Relaxed structures from a DFT study of Se on As's site at the antiphase boundary on (110) in GaAs (F-43m); after sliding sideways from the ideal structure

They can include metastable forms, forms that only their symmetry keeps from distorting, and reference structures, such as a clean host or a free molecule. Many lattices were held, and may come from another functional. Learned potentials proposed many of the starting structures, and made any amorphous part.

A periodic cell with the fault and a point defect at one site (107 As, 108 Ga and 1 Se atoms, charge +1), relaxed in r2SCAN:
216
Lattice="0 11.3437 0 -12.0318 0 0 0 0 36.1827" pbc="T T T"
As -8.02 4.412 0.949
As -4.009 4.412 0.949
As 0.001 4.412 0.949
As -12.031 10.084 0.949
As -8.02 10.083 0.949
As -4.009 10.083 0.949
Ga -10.025 2.996 0.96
Ga -6.015 2.996 0.96
Ga -2.004 2.996 0.96
Ga -10.025 8.668 0.959
Ga -6.015 8.667 0.96
Ga -2.004 8.668 0.959
Ga -8.021 0.159 2.944
Ga -4.009 0.159 2.944
Ga 0.001 0.16 2.944
Ga -8.021 5.831 2.943
Ga -4.009 5.831 2.943
Ga 0.001 5.831 2.943
As -10.025 1.575 2.974
As -6.015 1.574 2.974
As -2.004 1.575 2.973
As -10.026 7.247 2.973
As -6.015 7.247 2.974
As -2.004 7.247 2.973
As -8.02 4.426 4.947
As -4.01 4.427 4.947
As 0 4.427 4.947
As -8.021 10.099 4.948
As -4.01 10.098 4.947
As 0.001 10.099 4.948
Ga -10.026 3.018 4.969
Ga -6.015 3.017 4.969
Ga -2.005 3.017 4.968
Ga -10.026 8.689 4.969
Ga -6.016 8.688 4.969
Ga -2.004 8.689 4.969
As -10.027 1.496 6.941
As -6.015 1.495 6.939
As -2.006 1.495 6.939
As -10.027 7.167 6.939
As -6.016 7.167 6.939
As -2.005 7.167 6.939
Ga -8.021 0.042 7.039
Ga -4.01 0.041 7.039
Ga 0 0.042 7.04
Ga -8.021 5.713 7.039
Ga -4.01 5.713 7.039
Ga 0 5.713 7.039
Ga -8.02 4.211 8.93
Ga -4.011 4.213 8.93
Ga -0.002 4.211 8.929
Ga -8.022 9.882 8.929
Ga -4.011 9.882 8.929
Ga -0.001 9.882 8.928
As -10.027 2.759 9.042
As -6.016 2.756 9.041
As -2.007 2.756 9.041
As -10.027 8.428 9.041
As -6.017 8.428 9.041
As -2.006 8.428 9.041
Ga -10.028 1.23 10.996
Ga -6.015 1.234 10.999
Ga -2.009 1.234 10.998
As -8.022 5.499 11.032
As -4.011 5.501 11.032
As -0.002 5.499 11.03
Ga -10.028 6.909 11.002
Ga -6.017 6.91 11.004
Ga -2.006 6.911 11.004
As -8.021 11.169 11.032
As -4.012 11.165 11.033
As -0.003 11.169 11.031
As -10.029 2.692 13.002
As -6.013 2.678 13.004
As -2.013 2.678 13.004
Ga -8.011 4.095 13.024
Ga -4.013 4.103 13.03
Ga -0.015 4.095 13.023
As -10.028 8.35 13.011
As -6.018 8.349 13.014
As -2.005 8.35 13.014
Ga -8.023 9.767 13.027
Ga -4.012 9.767 13.034
Ga 0 9.768 13.027
Ga -10.028 1.201 14.936
Ga -6.008 1.267 15.011
Ga -2.017 1.267 15.011
As -12.028 5.518 15.025
As -8.029 5.517 15.026
As -4.012 5.514 15.037
Ga -10.028 6.945 15.026
Ga -6.012 6.938 15.027
Ga -2.013 6.939 15.027
As -8.008 11.182 15.046
As -4.013 11.183 15.039
As -0.017 11.183 15.046
Se -10.028 2.677 17.042
As -6.009 2.662 17.042
As -2.017 2.662 17.042
Ga -4.013 4.114 17.042
Ga -7.935 4.161 17.042
Ga -0.091 4.16 17.041
As -10.028 8.349 17.043
As -6.016 8.35 17.043
As -2.009 8.35 17.043
Ga -8.023 9.761 17.042
Ga -4.012 9.773 17.042
Ga -0.001 9.761 17.042
As -4.012 5.513 19.048
As -8.009 11.182 19.039
As -4.013 11.182 19.046
As -0.016 11.182 19.039
Ga -10.028 1.2 19.149
Ga -6.008 1.266 19.073
Ga -2.017 1.266 19.073
As -12.028 5.516 19.06
As -8.028 5.516 19.06
Ga -10.028 6.943 19.058
Ga -6.012 6.938 19.057
Ga -2.012 6.938 19.057
Ga -4.012 9.765 21.05
As -10.028 2.69 21.083
As -6.012 2.675 21.081
As -2.013 2.674 21.08
Ga -8.01 4.092 21.06
Ga -4.012 4.1 21.054
Ga -0.015 4.092 21.06
As -10.027 8.347 21.073
As -6.018 8.346 21.072
As -2.005 8.347 21.071
Ga -8.023 9.764 21.056
Ga 0 9.765 21.057
Ga -10.027 1.227 23.088
Ga -6.014 1.23 23.086
Ga -2.009 1.23 23.086
As -8.022 5.496 23.052
As -4.011 5.497 23.052
As -0.001 5.496 23.052
Ga -10.028 6.905 23.081
Ga -6.017 6.907 23.081
Ga -2.007 6.908 23.08
As -8.021 11.165 23.052
As -4.011 11.161 23.051
As -0.002 11.166 23.052
As -10.026 2.755 25.042
As -6.015 2.752 25.043
As -2.007 2.753 25.043
As -10.026 8.425 25.042
As -6.016 8.424 25.043
As -2.005 8.425 25.043
Ga -8.019 4.208 25.155
Ga -4.011 4.209 25.154
Ga -0.002 4.207 25.154
Ga -8.021 9.879 25.156
Ga -4.011 9.878 25.155
Ga 0 9.878 25.155
Ga -8.021 0.039 27.044
Ga -4.01 0.038 27.044
Ga 0 0.039 27.043
Ga -8.021 5.71 27.044
Ga -4.01 5.71 27.044
Ga 0 5.711 27.043
As -10.026 1.493 27.144
As -6.015 1.492 27.146
As -2.005 1.492 27.145
As -10.026 7.164 27.145
As -6.015 7.164 27.145
As -2.005 7.164 27.145
Ga -10.026 3.016 29.115
Ga -6.015 3.015 29.116
Ga -2.004 3.015 29.115
As -8.02 4.425 29.136
As -4.01 4.424 29.136
As 0.001 4.425 29.136
Ga -10.025 8.687 29.115
Ga -6.015 8.687 29.115
Ga -2.004 8.687 29.115
As -8.02 10.097 29.136
As -4.01 10.096 29.136
As 0.001 10.097 29.136
Ga -12.03 0.158 31.139
Ga -8.02 0.158 31.14
Ga -4.009 0.158 31.14
As -10.025 1.574 31.11
As -6.015 1.573 31.111
As -2.004 1.574 31.111
Ga -8.02 5.83 31.139
Ga -4.009 5.83 31.139
Ga 0.001 5.83 31.139
As -10.025 7.246 31.111
As -6.015 7.245 31.111
As -2.004 7.246 31.111
Ga -10.025 2.996 33.123
Ga -6.014 2.994 33.125
Ga -2.004 2.996 33.124
As -12.03 4.412 33.135
As -8.019 4.411 33.135
As -4.009 4.411 33.135
Ga -10.025 8.668 33.124
Ga -6.015 8.666 33.124
Ga -2.004 8.668 33.124
As -12.03 10.083 33.135
As -8.019 10.083 33.135
As -4.01 10.083 33.135
Ga -12.03 0.161 35.133
Ga -8.02 0.16 35.133
Ga -4.009 0.159 35.133
As -10.025 1.577 35.133
As -6.014 1.576 35.134
As -2.004 1.577 35.133
Ga -12.03 5.832 35.133
Ga -8.02 5.831 35.133
Ga -4.009 5.831 35.133
As -10.025 7.248 35.133
As -6.014 7.248 35.134
As -2.004 7.248 35.133
